Relaxed crystal structures

NiZrTe2 (P3m1), relaxed in r2SCAN:
{"group": "P3m1", "cell": {"a": 4.147, "c": 6.371}, "sites": [["Zr", "1a", 0, 0, 0], ["Te", "1b", "1/3", "2/3", 0.2697], ["Te", "1c", "2/3", "1/3", 0.7294], ["Ni", "1c", "2/3", "1/3", 0.3167]]}

Zr3NbN4 (Cmmm), relaxed in r2SCAN:
{"group": "Cmmm", "cell": {"a": 9.083, "b": 6.414, "c": 3.215}, "sites": [["Nb", "2a", 0, 0, 0], ["Zr", "2b", 0.5, 0, 0], ["Zr", "4f", 0.25, 0.25, 0.5], ["N", "4g", 0.2509, 0, 0], ["N", "4j", 0, 0.2496, 0.5]]}

Hf4Zr7TaN12 (C2/m), relaxed in r2SCAN:
{"group": "C2/m", "cell": {"a": 9.093, "b": 9.096, "c": 7.195, "beta": 108.38}, "sites": [["Ta", "2a", 0, 0, 0], ["Zr", "2b", 0, 0.5, 0], ["Zr", "4e", 0.25, 0.25, 0], ["Zr", "4i", 0.332, 0, 0.3297], ["Zr", "4i", 0.8332, 0, 0.3311], ["Hf", "8j", 0.0823, 0.2491, 0.3292], ["N", "4i", 0.2453, 0, -0.0016], ["N", "4g", 0, 0.2461, 0], ["N", "4i", 0.0824, 0, 0.3292], ["N", "4i", 0.5839, 0, 0.3358], ["N", "8j", 0.3349, 0.2499, 0.3396]]}

Sc3Zr8WN12 (C2/m), relaxed in r2SCAN:
{"group": "C2/m", "cell": {"a": 9.082, "b": 9.073, "c": 7.191, "beta": 108.88}, "sites": [["W", "2a", 0, 0, 0], ["Sc", "2b", 0, 0.5, 0], ["Zr", "4e", 0.25, 0.25, 0], ["Zr", "4i", 0.3268, 0, 0.3255], ["Sc", "4i", 0.8346, 0, 0.3288], ["Zr", "8j", 0.0819, 0.2478, 0.3299], ["N", "4i", 0.252, 0, -0.0049], ["N", "4g", 0, 0.2524, 0], ["N", "4i", 0.0813, 0, 0.3359], ["N", "4i", 0.5828, 0, 0.3342], ["N", "8j", 0.3332, 0.2514, 0.3347]]}

Sc3Zr7Mo2N12 (C2/m), relaxed in r2SCAN:
{"group": "C2/m", "cell": {"a": 9.052, "b": 9.028, "c": 7.159, "beta": 108.89}, "sites": [["Zr", "2a", 0, 0, 0], ["Sc", "2b", 0, 0.5, 0], ["Zr", "4e", 0.25, 0.25, 0], ["Mo", "4i", 0.346, 0, 0.3472], ["Sc", "4i", 0.8338, 0, 0.3376], ["Zr", "8j", 0.0832, 0.2571, 0.3393], ["N", "4i", 0.2505, 0, 0.0014], ["N", "4g", 0, 0.2498, 0], ["N", "4i", 0.0836, 0, 0.332], ["N", "4i", 0.5877, 0, 0.3237], ["N", "8j", 0.333, 0.2557, 0.3336]]}

Sc3Zr7W2N12 (C2/m), relaxed in r2SCAN:
{"group": "C2/m", "cell": {"a": 9.043, "b": 9.015, "c": 7.165, "beta": 109.06}, "sites": [["Zr", "2a", 0, 0, 0], ["Sc", "2b", 0, 0.5, 0], ["Zr", "4e", 0.25, 0.25, 0], ["W", "4i", 0.3489, 0, 0.3494], ["Sc", "4i", 0.8336, 0, 0.3369], ["Zr", "8j", 0.0831, 0.2558, 0.3374], ["N", "4i", 0.2523, 0, 0.006], ["N", "4g", 0, 0.2504, 0], ["N", "4i", 0.0882, 0, 0.334], ["N", "4i", 0.5876, 0, 0.3245], ["N", "8j", 0.333, 0.2523, 0.3338]]}
